Relaxed point defects in Cd3TeS3Mg (P3m1)

Each is one defect in a periodic cell, named by the atoms that it adds and removes. Nearby atoms may have rearranged, and its site needn't be the most stable one. Unless it was free, the lattice is the bulk crystal's, which may come from another functional.

Mg in place of one Te atom (Cd21Mg8S21Te6, charge -2), loosely relaxed in r2SCAN+rVV10:
56
Lattice="-8.4496 -7.3176 0 -10.5621 3.6588 0 0 0 -13.7593" pbc="T T T"
Cd -7.293 -4.251 -13.757
Cd -12.953 0.169 -13.696
Cd -14.498 -3.536 -13.611
Cd -8.49 -0.079 -13.591
Cd -4.252 -0.025 -13.509
Te -12.207 -4.754 -12.604
Te -6.353 -1.527 -12.619
Te -15.166 -1.065 -12.614
Te -1.752 -0.986 -12.593
Te -10.823 -1.074 -12.453
Te -8.14 2.372 -12.462
Mg -9.404 -5.492 -12.291
Cd -8.341 -4.836 -9.961
Cd -14.821 -1.19 -9.799
Cd -6.307 -1.219 -9.83
Cd -12.585 -4.805 -9.748
Cd -2.024 -1.169 -9.738
Cd -8.459 2.437 -9.655
Cd -10.583 -1.215 -9.631
S -14.744 -3.635 -8.967
S -4.2 0.037 -8.994
S -6.295 -3.611 -8.858
S -12.728 0.04 -8.941
S -8.41 -0.03 -8.923
S -10.564 -3.597 -8.79
S -10.511 3.6 -8.76
Mg -4.253 -0.01 -6.551
Mg -14.753 -3.665 -6.529
Mg -12.714 0.014 -6.506
Mg -8.418 -0.014 -6.494
Mg -6.33 -3.661 -6.444
Mg -10.579 -3.635 -6.381
Mg -10.55 3.611 -6.336
S -8.444 -4.875 -5.876
S -12.697 -4.917 -5.845
S -14.78 -1.25 -5.824
S -6.33 -1.22 -5.786
S -2.187 -1.232 -5.844
S -10.577 -1.144 -5.849
S -8.363 2.403 -5.837
Cd -12.723 -4.932 -3.283
Cd -8.446 -4.885 -3.329
Cd -14.84 -1.252 -3.261
Cd -10.592 -1.161 -3.298
Cd -2.224 -1.238 -3.283
Cd -8.366 2.365 -3.279
Cd -6.343 -1.26 -3.209
S -10.566 3.558 -2.819
S -10.618 -3.64 -2.722
S -6.357 -3.692 -2.489
S -12.732 -0.005 -2.475
S -14.771 -3.676 -2.418
S -8.468 -0.04 -2.422
S -4.263 -0.007 -2.379
Cd -18.347 -3.312 -0.283
Cd -9.832 -3.239 -0.234

Mg in place of one Te atom (Cd21Mg8S21Te6, charge +3, atomic moments summing to 0.6 μB), loosely relaxed in r2SCAN+rVV10:
56
Lattice="-8.4496 -7.3176 0 -10.5621 3.6588 0 0 0 -13.7593" pbc="T T T"
Cd -4.259 -0.225 -13.757
Te -12.379 -4.93 -12.652
Te -15.018 -1.208 -12.683
Te -1.87 -1.195 -12.662
Te -8.533 2.629 -12.64
Te -10.544 -1.569 -12.498
Te -6.526 -1.434 -12.511
Mg -8.482 -2.389 -10.361
Cd -14.94 -1.27 -9.867
Cd -2.137 -1.184 -9.871
Cd -12.633 -4.738 -9.85
Cd -8.311 2.392 -9.832
Cd -5.996 -0.974 -9.698
Cd -10.92 -0.861 -9.692
S -6.515 -3.55 -9.095
S -10.425 -3.515 -9.067
S -8.472 -0.133 -9.075
S -14.753 -3.647 -8.965
S -13.002 0.119 -8.903
S -4.028 0.2 -8.885
S -10.5 3.362 -8.885
Cd -8.504 -5.183 -8.823
Mg -14.78 -3.665 -6.465
Mg -10.596 -3.594 -6.504
Mg -6.332 -3.612 -6.529
Mg -8.455 -0.032 -6.515
Mg -12.764 0.018 -6.41
Mg -4.186 0.037 -6.398
Mg -10.546 3.476 -6.392
S -8.463 -4.922 -6.059
S -12.644 -4.844 -5.881
S -14.859 -1.225 -5.889
S -10.598 -1.184 -5.923
S -6.331 -1.203 -5.922
S -8.401 2.371 -5.871
S -2.134 -1.235 -5.787
Cd -8.435 -4.919 -3.45
Cd -12.601 -4.907 -3.305
Cd -10.562 -1.272 -3.343
Cd -6.359 -1.254 -3.341
Cd -14.829 -1.229 -3.312
Cd -8.435 2.405 -3.298
Cd -2.084 -1.238 -3.223
S -14.745 -3.696 -2.589
S -6.384 -3.682 -2.556
S -10.491 -3.7 -2.544
S -18.977 -3.644 -2.542
S -12.67 -0.058 -2.533
S -8.47 -0.034 -2.512
S -4.253 -0.046 -2.504
Cd -9.887 -4.141 -0.06
Cd -14.567 -3.726 -0.096
Cd -8.408 -6.629 -0.022
Cd -6.971 -4.045 -0.047
Cd -12.688 -0.066 -0.027
Cd -8.571 0.088 -0.013

Mg in place of one Te atom (Cd21Mg8S21Te6, charge -1, atomic moments summing to 0.5 μB), loosely relaxed in r2SCAN+rVV10:
56
Lattice="-8.4496 -7.3176 0 -10.5621 3.6588 0 0 0 -13.7593" pbc="T T T"
Cd -14.486 -3.502 -13.672
Cd -12.875 0.107 -13.725
Cd -7.302 -4.203 -13.574
Cd -4.29 -0.114 -13.598
Cd -8.522 -0.017 -13.622
Te -12.299 -4.855 -12.587
Te -6.437 -1.511 -12.605
Te -15.129 -1.054 -12.612
Te -1.809 -1.018 -12.579
Te -10.766 -1.223 -12.527
Te -8.193 2.463 -12.532
Mg -9.527 -5.526 -12.093
Cd -8.285 -4.808 -9.899
Cd -14.788 -1.203 -9.793
Cd -6.305 -1.219 -9.804
Cd -12.586 -4.807 -9.688
Cd -10.559 -1.217 -9.671
Cd -2.028 -1.178 -9.695
Cd -8.44 2.444 -9.693
S -14.747 -3.637 -8.961
S -12.693 0.027 -8.96
S -4.198 0.027 -8.985
S -6.25 -3.605 -8.859
S -8.407 -0.012 -8.949
S -10.548 -3.591 -8.805
S -10.495 3.603 -8.804
Mg -14.756 -3.651 -6.512
Mg -12.691 0.021 -6.511
Mg -8.415 0.004 -6.504
Mg -4.239 -0.007 -6.53
Mg -10.569 -3.625 -6.392
Mg -6.311 -3.647 -6.443
Mg -10.533 3.621 -6.393
S -12.687 -4.905 -5.853
S -8.426 -4.876 -5.899
S -10.56 -1.143 -5.859
S -14.767 -1.229 -5.824
S -6.329 -1.211 -5.791
S -2.149 -1.216 -5.84
S -8.375 2.422 -5.827
Cd -8.391 -4.859 -3.369
Cd -12.717 -4.93 -3.3
Cd -14.849 -1.204 -3.267
Cd -2.176 -1.21 -3.284
Cd -10.575 -1.128 -3.314
Cd -8.366 2.393 -3.275
Cd -6.352 -1.282 -3.22
S -10.588 -3.631 -2.765
S -10.54 3.617 -2.707
S -14.75 -3.646 -2.451
S -12.715 0.017 -2.493
S -6.362 -3.69 -2.4
S -8.454 -0.016 -2.434
S -4.257 -0.012 -2.42
Cd -9.975 -3.478 -0.295
Cd -18.528 -3.319 -0.214

Cd in place of one S atom (Cd22Mg7S20Te7, charge +2), relaxed in r2SCAN+rVV10:
56
Lattice="-8.4496 -7.3176 0 -10.5621 3.6588 0 0 0 -13.7593" pbc="T T T"
Cd -8.478 -0.078 -13.758
Cd -10.666 -3.682 -13.75
Cd -14.734 -3.59 -13.748
Cd -12.636 -0.095 -13.727
Te -8.443 -4.893 -12.606
Te -2.118 -1.226 -12.579
Te -8.454 2.44 -12.584
Te -14.795 -1.193 -12.455
Te -6.352 -1.218 -12.461
Te -12.718 -4.904 -12.444
Te -10.54 -1.272 -12.445
Cd -8.436 -7.28 -10.623
Cd -8.455 -4.512 -9.754
Cd -2.293 -1.318 -9.686
Cd -14.78 -1.243 -9.661
Cd -8.236 2.299 -9.7
Cd -12.661 -4.866 -9.642
Cd -10.584 -1.173 -9.648
Cd -6.304 -1.229 -9.645
S -14.776 -3.654 -8.865
S -6.297 -3.662 -8.858
S -10.592 -3.617 -8.86
S -12.694 -0.001 -8.862
S -8.435 -0.037 -8.871
S -4.222 0.02 -8.862
Mg -10.567 -3.66 -6.41
Mg -6.326 -3.658 -6.406
Mg -14.785 -3.646 -6.414
Mg -12.665 -0.004 -6.412
Mg -8.449 -0.008 -6.417
Mg -4.226 0.008 -6.409
S -12.677 -4.874 -5.841
S -8.448 -4.871 -5.829
S -14.779 -1.215 -5.833
S -10.559 -1.22 -5.835
S -6.334 -1.217 -5.837
S -2.115 -1.222 -5.825
S -8.441 2.436 -5.829
Mg -10.559 3.659 -5.578
Cd -12.662 -4.872 -3.309
Cd -8.446 -4.745 -3.264
Cd -2.228 -1.295 -3.263
Cd -14.771 -1.234 -3.3
Cd -10.571 -1.215 -3.301
Cd -6.34 -1.218 -3.303
Cd -8.328 2.37 -3.265
S -10.561 3.655 -2.773
S -14.755 -3.654 -2.494
S -10.584 -3.643 -2.497
S -6.299 -3.649 -2.518
S -12.675 -0.033 -2.478
S -8.455 -0.035 -2.502
S -4.252 0.018 -2.515
Cd -10.576 3.619 -0.227
Cd -6.271 -3.613 -0.019
Cd -4.299 0.026 -0.014

Cd in place of one S atom (Cd22Mg7S20Te7, charge -2), relaxed in r2SCAN+rVV10:
56
Lattice="-8.4496 -7.3176 0 -10.5621 3.6588 0 0 0 -13.7593" pbc="T T T"
Cd -8.354 -0.008 -13.743
Cd -18.35 -3.774 -13.225
Te -12.703 -4.844 -12.767
Te -6.128 -1.336 -12.686
Te -14.831 -1.3 -12.646
Te -10.539 -1.272 -12.621
Te -1.842 -1.235 -12.514
Te -8.482 -4.887 -12.228
Te -8 2.106 -11.957
Cd -12.767 -4.841 -9.933
Cd -6.347 -1.165 -9.873
Cd -14.825 -1.215 -9.808
Cd -10.609 -1.184 -9.8
Cd -2.183 -1.19 -9.726
Cd -8.482 -4.702 -9.425
Cd -8.49 2.445 -9.191
S -12.718 0.007 -8.964
S -4.286 0.087 -8.98
S -8.535 -7.239 -8.895
S -10.742 -3.593 -8.937
S -6.258 -3.555 -8.901
S -8.474 -0.125 -8.859
S -14.743 -3.584 -8.847
Mg -8.525 -7.245 -6.454
Mg -10.684 -3.56 -6.505
Mg -6.311 -3.564 -6.457
Mg -12.73 0.026 -6.511
Mg -4.265 0.069 -6.522
Mg -14.801 -3.617 -6.402
Mg -8.464 -0.041 -6.433
S -8.509 -4.719 -6.079
S -2.186 -1.193 -5.996
S -8.495 2.441 -5.978
S -12.716 -4.848 -5.812
S -14.818 -1.188 -5.814
S -6.316 -1.153 -5.801
S -10.62 -1.15 -5.815
Cd -8.764 -4.837 -3.507
Cd -1.46 -1.207 -3.492
Cd -9.11 2.061 -3.388
Cd -12.842 -4.917 -3.224
Cd -14.885 -1.328 -3.222
Cd -6.021 -1.229 -3.219
Cd -10.628 -1.095 -3.221
S -15.132 -3.842 -2.695
S -6.436 -3.656 -2.63
S -10.796 -3.516 -2.57
S -12.819 0.045 -2.578
S -3.851 -0.037 -2.621
S -8.299 -0.21 -2.511
Cd -8.171 -6.868 -1.97
Cd -15.065 -3.763 -0.172
Cd -10.419 -3.774 -0.093
Cd -6.522 -3.823 -0.112
Cd -12.703 0.006 -0.059
Cd -3.943 -0.049 -0.087

Cd in place of one S atom (Cd22Mg7S20Te7, charge -4), loosely relaxed in r2SCAN+rVV10:
56
Lattice="-8.4496 -7.3176 0 -10.5621 3.6588 0 0 0 -13.7593" pbc="T T T"
Cd -14.89 -3.689 -13.744
Cd -4.133 -0.063 -13.748
Cd -6.477 -3.641 -13.642
Te -12.654 -4.828 -12.594
Te -10.58 -1.152 -12.612
Te -14.753 -1.142 -12.582
Te -6.405 -1.081 -12.557
Te -8.7 2.689 -12.529
Te -1.94 -1.039 -12.442
Te -8.499 -4.755 -12.122
Cd -12.656 -4.887 -9.784
Cd -10.57 -1.299 -9.805
Cd -6.367 -1.258 -9.755
Cd -14.773 -1.244 -9.781
Cd -8.501 2.434 -9.71
Cd -2.135 -1.227 -9.623
Cd -8.436 -4.978 -9.245
S -14.759 -3.666 -8.997
S -12.662 -0.077 -8.973
S -8.49 -0.076 -8.989
S -6.253 -3.66 -8.869
S -4.305 0.021 -8.947
S -10.615 -3.671 -8.842
S -10.585 3.539 -8.63
Mg -14.706 -3.756 -6.565
Mg -12.736 -0.118 -6.534
Mg -8.463 -0.111 -6.55
Mg -4.3 -0.046 -6.517
Mg -10.527 -3.69 -6.402
Mg -6.322 -3.731 -6.432
S -8.262 2.271 -6.072
S -2.325 -1.39 -6.05
Mg -10.563 3.503 -6.019
S -8.424 -4.876 -5.857
S -6.377 -1.294 -5.857
S -12.619 -4.945 -5.829
S -14.806 -1.358 -5.839
S -10.596 -1.243 -5.842
Cd -2.414 -1.285 -3.378
Cd -8.199 2.715 -3.449
Cd -14.857 -1.404 -3.251
Cd -6.55 -1.167 -3.286
Cd -12.31 -4.951 -3.242
Cd -10.613 -1.099 -3.238
Cd -8.125 -4.975 -3.023
Cd -10.652 3.375 -2.933
S -8.524 0.166 -2.563
S -14.436 -3.761 -2.472
S -10.329 -3.539 -2.547
S -12.831 -0.097 -2.535
S -4.459 0.015 -2.489
S -6.115 -3.494 -2.391
Cd -8.567 -6.737 -0.425
Cd -10.441 -3.648 -0.033
Cd -12.679 0.24 -0.047
Cd -8.503 0.269 -0.048

Cd in place of one S atom (Cd22Mg7S20Te7, charge +1, atomic moments summing to 0.5 μB), relaxed in r2SCAN+rVV10:
56
Lattice="-8.4496 -7.3176 0 -10.5621 3.6588 0 0 0 -13.7593" pbc="T T T"
Cd -14.774 -3.557 -13.756
Cd -12.618 -0.011 -13.68
Cd -8.436 0.033 -13.732
Cd -4.248 0.075 -13.731
Te -8.441 -4.832 -12.661
Te -12.706 -4.817 -12.473
Te -10.504 -1.231 -12.479
Te -6.325 -1.187 -12.483
Te -14.803 -1.14 -12.486
Te -2.055 -1.141 -12.542
Te -8.45 2.511 -12.533
Cd -0.013 -0.004 -10.463
Cd -12.665 -4.866 -9.665
Cd -2.301 -1.426 -9.656
Cd -14.85 -1.325 -9.682
Cd -6.254 -1.285 -9.672
Cd -10.568 -1.185 -9.68
Cd -8.52 -4.732 -9.623
Cd -8.451 2.229 -9.489
S -14.833 -3.737 -8.898
S -6.324 -3.693 -8.876
S -10.63 -3.589 -8.858
S -12.733 -0.11 -8.874
S -4.19 0.007 -8.885
S -8.39 -0.182 -8.85
Mg -14.785 -3.657 -6.459
Mg -6.32 -3.662 -6.435
Mg -10.582 -3.65 -6.424
Mg -12.667 -0.024 -6.434
Mg -8.443 -0.042 -6.421
Mg -4.222 0.004 -6.44
S -8.444 2.419 -5.851
S -12.686 -4.885 -5.847
S -8.453 -4.865 -5.837
S -14.777 -1.23 -5.84
S -10.564 -1.214 -5.815
S -6.315 -1.222 -5.827
S -2.117 -1.236 -5.841
Mg -8.447 -7.317 -5.578
Cd -12.67 -4.872 -3.316
Cd -8.441 -4.73 -3.266
Cd -2.229 -1.29 -3.274
Cd -14.743 -1.224 -3.31
Cd -10.563 -1.179 -3.282
Cd -6.316 -1.196 -3.295
Cd -8.323 2.376 -3.283
S -19.009 -3.658 -2.812
S -10.593 -3.624 -2.552
S -6.276 -3.638 -2.568
S -14.755 -3.643 -2.511
S -8.434 -0.019 -2.493
S -4.231 0.032 -2.489
S -12.669 -0.01 -2.45
Cd -18.953 -3.612 -0.234
Cd -6.311 -3.58 -0.063
Cd -10.624 -3.644 -0.039

Cd in place of one S atom (Cd22Mg7S20Te7, charge -1, atomic moments summing to 0.4 μB), loosely relaxed in r2SCAN+rVV10:
56
Lattice="-8.4496 -7.3176 0 -10.5621 3.6588 0 0 0 -13.7593" pbc="T T T"
Cd -18.81 -3.561 -13.053
Te -12.688 -4.856 -12.635
Te -14.813 -1.257 -12.609
Te -10.568 -1.217 -12.576
Te -6.213 -1.201 -12.65
Te -2.095 -1.256 -12.441
Te -8.452 -4.632 -12.257
Te -8.23 2.307 -12.278
Cd -12.716 -4.858 -9.807
Cd -14.81 -1.225 -9.779
Cd -10.585 -1.211 -9.759
Cd -6.329 -1.2 -9.827
Cd -2.172 -1.216 -9.632
Cd -8.462 -4.771 -9.454
Cd -8.439 2.421 -9.478
S -8.479 -7.284 -8.942
S -14.762 -3.619 -8.886
S -10.668 -3.62 -8.893
S -6.27 -3.593 -8.893
S -8.451 -0.079 -8.921
S -12.7 -0.027 -8.948
S -4.274 0.055 -8.937
Mg -8.478 -7.296 -6.5
Mg -10.63 -3.615 -6.455
Mg -6.309 -3.614 -6.452
Mg -12.704 -0.018 -6.505
Mg -8.445 -0.033 -6.486
Mg -4.247 0.036 -6.49
Mg -14.801 -3.65 -6.44
S -8.474 -4.805 -5.957
S -2.145 -1.225 -5.982
S -8.477 2.42 -5.961
S -12.709 -4.864 -5.823
S -14.801 -1.224 -5.835
S -10.578 -1.184 -5.835
S -6.317 -1.186 -5.831
Cd -9.13 2.079 -3.461
Cd -12.056 2.24 -3.487
Cd -8.555 -4.695 -3.371
Cd -12.851 -4.922 -3.257
Cd -14.869 -1.387 -3.267
Cd -10.568 -1.178 -3.258
Cd -6.009 -1.168 -3.277
S -15.147 -3.864 -2.665
S -10.76 -3.591 -2.562
S -6.311 -3.59 -2.593
S -8.297 -0.18 -2.562
S -12.779 -0.09 -2.569
S -3.814 -0.038 -2.641
Cd -8.348 -6.941 -1.958
Cd -14.876 -3.692 -0.176
Cd -10.521 -3.696 -0.066
Cd -6.391 -3.686 -0.083
Cd -12.687 0.014 -0.061
Cd -8.432 0 -0.052
Cd -4.053 0.014 -0.139

Cd in place of one Te atom (Cd22Mg7S21Te6, charge +4), loosely relaxed in r2SCAN+rVV10:
56
Lattice="-8.4496 -7.3176 0 -10.5621 3.6588 0 0 0 -13.7593" pbc="T T T"
Cd -12.755 -0.039 -13.71
Te -14.896 -1.355 -12.592
Te -2.059 -1.196 -12.565
Te -8.39 2.529 -12.558
Te -12.515 -5.06 -12.525
Te -10.522 -1.345 -12.432
Te -6.43 -1.324 -12.394
Cd -8.464 -2.541 -10.69
Cd -14.905 -1.239 -9.787
Cd -2.1 -1.194 -9.753
Cd -12.659 -4.745 -9.719
Cd -8.347 2.418 -9.74
Cd -10.825 -0.979 -9.465
Cd -6.105 -1.017 -9.35
S -14.771 -3.622 -8.95
S -10.458 -3.555 -9.037
S -6.464 -3.592 -9.045
S -8.465 -0.059 -9.015
S -12.935 0.094 -8.9
S -4.036 0.175 -8.883
S -10.506 3.412 -8.848
Cd -8.477 -5.134 -8.694
Mg -14.783 -3.652 -6.49
Mg -10.587 -3.587 -6.474
Mg -6.321 -3.622 -6.478
Mg -8.46 0.006 -6.516
Mg -12.76 0.016 -6.442
Mg -4.171 0.045 -6.426
Mg -10.552 3.489 -6.363
S -8.462 -4.907 -5.96
S -6.329 -1.188 -5.983
S -12.65 -4.836 -5.937
S -14.838 -1.225 -5.9
S -10.595 -1.166 -5.947
S -8.393 2.397 -5.885
S -2.143 -1.247 -5.824
Cd -12.681 -4.925 -3.409
Cd -14.747 -1.266 -3.366
Cd -10.572 -1.17 -3.398
Cd -6.394 -1.198 -3.432
Cd -8.378 2.382 -3.355
Cd -8.447 -4.918 -3.336
Cd -2.167 -1.311 -3.301
S -10.551 -3.66 -2.689
S -6.343 -3.664 -2.683
S -10.559 3.615 -2.687
S -14.747 -3.693 -2.584
S -4.277 -0.045 -2.592
S -12.673 -0.064 -2.466
S -8.467 -0.032 -2.526
Cd -10.871 -3.545 -0.272
Cd -6.055 -3.505 -0.26
Cd -10.51 3.324 -0.256
Cd -14.598 -3.811 -0.106
Cd -4.25 -0.141 -0.117
Cd -8.475 0.055 -0.025

Cd in place of one Te atom (Cd22Mg7S21Te6, charge -2), loosely relaxed in r2SCAN+rVV10:
56
Lattice="-8.4496 -7.3176 0 -10.5621 3.6588 0 0 0 -13.7593" pbc="T T T"
Cd -14.403 -3.55 -13.563
Cd -12.823 0.155 -13.601
Cd -8.502 -0.07 -13.534
Cd -4.264 -0.018 -13.486
Te -12.118 -4.775 -12.619
Te -6.36 -1.531 -12.596
Te -15.109 -1.067 -12.627
Te -1.766 -0.982 -12.618
Te -8.142 2.416 -12.5
Te -10.751 -1.242 -12.445
Cd -9.046 -5.047 -12.1
Cd -12.582 -4.78 -9.776
Cd -14.86 -1.161 -9.798
Cd -6.337 -1.193 -9.811
Cd -2.064 -1.143 -9.797
Cd -8.466 2.478 -9.711
Cd -10.603 -1.192 -9.627
Cd -8.519 -4.756 -9.534
S -14.762 -3.609 -8.988
S -12.756 0.08 -8.959
S -4.217 0.06 -8.999
S -8.433 0.025 -8.93
S -6.31 -3.575 -8.811
S -10.542 3.626 -8.796
S -10.675 -3.532 -8.61
Mg -14.79 -3.637 -6.55
Mg -4.274 0.01 -6.557
Mg -8.433 0.047 -6.498
Mg -12.714 0.063 -6.525
Mg -6.318 -3.634 -6.392
Mg -10.572 3.628 -6.38
Mg -10.636 -3.593 -6.15
S -8.441 -4.88 -5.919
S -12.783 -4.924 -5.846
S -14.756 -1.227 -5.835
S -6.356 -1.181 -5.789
S -2.195 -1.189 -5.821
S -10.581 -1.05 -5.837
S -8.405 2.457 -5.81
Cd -8.433 -4.919 -3.372
Cd -12.821 -4.96 -3.289
Cd -14.739 -1.257 -3.274
Cd -2.215 -1.21 -3.257
Cd -10.58 -1.064 -3.287
Cd -6.364 -1.207 -3.217
Cd -8.406 2.424 -3.241
S -10.659 -3.628 -3.038
S -10.588 3.601 -2.658
S -6.312 -3.689 -2.647
S -14.791 -3.649 -2.377
S -12.707 0.032 -2.417
S -8.458 0.009 -2.383
S -4.278 -0.006 -2.359
Cd -9.74 -3.284 -0.55
Cd -7.104 -4.186 -0.193
Cd -18.478 -3.252 -0.106

Cd in place of one Te atom (Cd22Mg7S21Te6, charge +1, atomic moments summing to 0.5 μB), loosely relaxed in r2SCAN+rVV10:
56
Lattice="-8.4496 -7.3176 0 -10.5621 3.6588 0 0 0 -13.7593" pbc="T T T"
Cd -14.432 -3.488 -13.666
Cd -4.323 -0.113 -13.72
Cd -12.797 0.079 -13.725
Cd -8.606 0.148 -13.618
Te -12.338 -4.918 -12.6
Te -10.687 -1.363 -12.598
Te -6.502 -1.362 -12.593
Te -15.092 -1.03 -12.608
Te -1.953 -1.055 -12.538
Te -8.295 2.682 -12.549
Cd -8.65 -5.351 -11.93
Cd -12.646 -4.89 -9.761
Cd -14.785 -1.241 -9.786
Cd -10.557 -1.197 -9.757
Cd -6.359 -1.216 -9.758
Cd -2.132 -1.236 -9.663
Cd -8.422 2.44 -9.696
Cd -8.429 -4.878 -9.129
S -14.748 -3.662 -8.966
S -12.689 -0.024 -8.965
S -8.456 0.002 -8.952
S -4.247 -0.002 -8.959
S -10.61 -3.61 -8.883
S -6.261 -3.622 -8.881
S -10.553 3.558 -8.854
Mg -14.763 -3.654 -6.505
Mg -12.686 -0.008 -6.504
Mg -8.449 0.004 -6.494
Mg -4.252 0.008 -6.498
Mg -10.615 -3.615 -6.433
Mg -6.277 -3.618 -6.436
Mg -10.551 3.587 -6.405
S -8.445 -4.877 -6.004
S -2.148 -1.229 -5.879
S -12.681 -4.886 -5.839
S -14.774 -1.231 -5.833
S -10.566 -1.18 -5.84
S -6.353 -1.197 -5.816
S -8.401 2.432 -5.843
Cd -8.43 -4.827 -3.464
Cd -12.684 -4.89 -3.286
Cd -14.779 -1.227 -3.283
Cd -6.387 -1.191 -3.26
Cd -2.183 -1.234 -3.34
Cd -10.553 -1.144 -3.29
Cd -8.342 2.43 -3.297
S -8.439 -7.3 -2.73
S -10.527 -3.644 -2.625
S -6.37 -3.667 -2.542
S -12.689 0.024 -2.489
S -4.247 -0.005 -2.492
S -14.739 -3.636 -2.44
S -8.471 0.04 -2.42
Cd -18.858 -3.678 -0.274
Cd -6.988 -3.88 -0.058
Cd -10.039 -3.786 -0.147

Cd in place of one Te atom (Cd22Mg7S21Te6, charge -1, atomic moments summing to 0.5 μB), loosely relaxed in r2SCAN+rVV10:
56
Lattice="-8.4496 -7.3176 0 -10.5621 3.6588 0 0 0 -13.7593" pbc="T T T"
Cd -12.839 0.131 -13.658
Cd -14.435 -3.517 -13.61
Cd -4.28 -0.074 -13.576
Cd -8.54 0.031 -13.574
Te -12.221 -4.833 -12.607
Te -6.426 -1.478 -12.597
Te -15.14 -1.036 -12.632
Te -1.819 -1.011 -12.608
Te -10.741 -1.284 -12.537
Te -8.236 2.539 -12.539
Cd -9.083 -5.131 -11.953
Cd -14.823 -1.182 -9.809
Cd -6.334 -1.202 -9.791
Cd -2.067 -1.157 -9.767
Cd -12.598 -4.809 -9.746
Cd -10.576 -1.189 -9.697
Cd -8.441 2.475 -9.719
Cd -8.451 -4.835 -9.412
S -14.753 -3.618 -8.973
S -4.216 0.041 -8.985
S -12.719 0.051 -8.979
S -8.433 0.022 -8.949
S -6.274 -3.588 -8.831
S -10.529 3.572 -8.774
S -10.646 -3.537 -8.714
Mg -14.769 -3.63 -6.524
Mg -12.693 0.047 -6.53
Mg -8.428 0.043 -6.505
Mg -4.246 0.019 -6.531
Mg -6.296 -3.617 -6.411
Mg -10.551 3.618 -6.361
Mg -10.608 -3.586 -6.29
S -8.436 -4.863 -5.935
S -12.721 -4.892 -5.838
S -14.755 -1.212 -5.829
S -6.342 -1.174 -5.803
S -2.166 -1.199 -5.823
S -10.565 -1.092 -5.84
S -8.386 2.454 -5.805
Cd -8.4 -4.867 -3.398
Cd -12.756 -4.92 -3.287
Cd -14.766 -1.212 -3.272
Cd -2.178 -1.199 -3.266
Cd -10.561 -1.074 -3.294
Cd -6.355 -1.2 -3.237
Cd -8.373 2.436 -3.245
S -10.597 -3.612 -2.85
S -10.553 3.65 -2.67
S -6.328 -3.658 -2.559
S -14.756 -3.624 -2.41
S -12.695 0.04 -2.449
S -8.448 0.025 -2.401
S -4.254 0.008 -2.404
Cd -9.938 -3.523 -0.385
Cd -8.074 -6.898 -0.15
Cd -7.158 -4.065 -0.075
